Relaxed structures: In0.375Ga0.625As0.375Sb0.625/In0.25Al0.75As0.125Sb0.875 on GaSb(001)

Each layer is strained to the substrate's lattice, and an alloy is one quasirandom cell.

A superlattice of the two layers (Al18As13Ga15In15Sb35), relaxed in r2SCAN:
96
Lattice="8.6394 0 0 0 8.6394 0 0 0 37.0638" pbc="T T T"
In 0.074 0.089 0.726
Ga 0.004 4.208 0.71
Ga 4.223 0.048 0.757
Ga 4.313 4.258 0.775
As 2.163 4.209 2.087
As 6.471 4.212 2.089
As 2.263 0.093 2.225
Sb 6.362 0.078 2.273
Ga 2.213 2.198 3.565
In 2.247 6.427 3.601
Ga 6.431 2.314 3.667
In 6.364 6.305 3.721
Sb 0.032 2.22 5.063
Sb 4.287 2.288 5.236
Sb 0.023 6.449 5.242
As 4.265 6.319 5.321
In 8.637 0.067 6.811
In 4.316 8.537 6.764
In 0.113 4.281 6.932
Ga 4.21 4.394 6.879
As 2.264 4.349 8.436
Sb 6.386 4.34 8.43
Sb 2.159 8.62 8.536
Sb 6.481 8.603 8.545
Ga 2.207 2.308 9.844
Ga 6.44 2.191 9.951
Ga 2.112 6.336 9.961
Ga 6.57 6.425 10.069
Sb 4.286 2.203 11.45
Sb 0.037 2.283 11.362
As 0.052 6.323 11.418
Sb 4.3 6.448 11.498
Ga 4.203 0.032 12.92
In 0.121 8.549 12.873
Ga 4.32 4.301 13.034
Ga 0.015 4.377 12.993
As 2.272 0.063 14.422
Sb 6.382 0.057 14.377
As 2.192 4.273 14.366
As 6.462 4.286 14.355
Ga 2.204 2.185 15.754
Ga 6.452 2.277 15.804
In 2.319 6.472 15.9
In 6.319 6.391 15.968
Sb 0.017 2.184 17.24
Sb 4.317 2.193 17.4
Sb 0.017 6.487 17.43
As 4.301 6.486 17.68
In 8.624 0.067 19.047
Al 4.302 4.374 18.986
Al 4.333 8.622 18.998
In 0.036 4.282 19.058
Sb 6.387 4.301 20.628
Sb 2.245 0.049 20.669
Sb 6.394 0.035 20.714
Sb 2.273 4.295 20.683
Al 6.444 6.444 22.184
Al 2.199 6.487 22.158
Al 2.112 2.178 22.269
Al 6.544 2.215 22.259
As 0.006 2.277 23.634
Sb 0.017 6.375 23.662
Sb 4.331 2.181 23.761
Sb 4.304 6.451 23.78
In 8.616 0.1 25.17
Al 0.083 4.204 25.24
Al 4.338 0.011 25.257
Al 4.223 4.294 25.35
As 2.143 4.206 26.708
Sb 2.231 0.095 26.804
Sb 6.484 4.298 26.791
Sb 6.402 0.01 26.885
Al 2.199 2.285 28.292
In 2.19 6.36 28.287
Al 6.434 2.181 28.4
Al 6.434 6.45 28.373
Sb 0.025 2.186 29.808
Sb 8.567 6.46 29.881
Sb 4.289 2.19 29.98
Sb 4.376 6.458 30.072
In 0.018 0.019 31.552
Al 4.305 0.04 31.591
Al 4.336 4.285 31.61
In 8.605 4.305 31.596
Sb 6.42 0.036 33.231
Sb 2.228 4.302 33.203
Sb 2.222 0.019 33.254
Sb 6.392 4.29 33.274
Al 2.198 6.45 34.74
Al 2.064 2.194 34.801
Al 6.567 2.159 34.844
Al 6.429 6.487 34.76
As 0.012 2.24 36.219
Sb 0.005 6.387 36.234
Sb 4.298 2.156 36.264
Sb 4.3 6.474 36.367
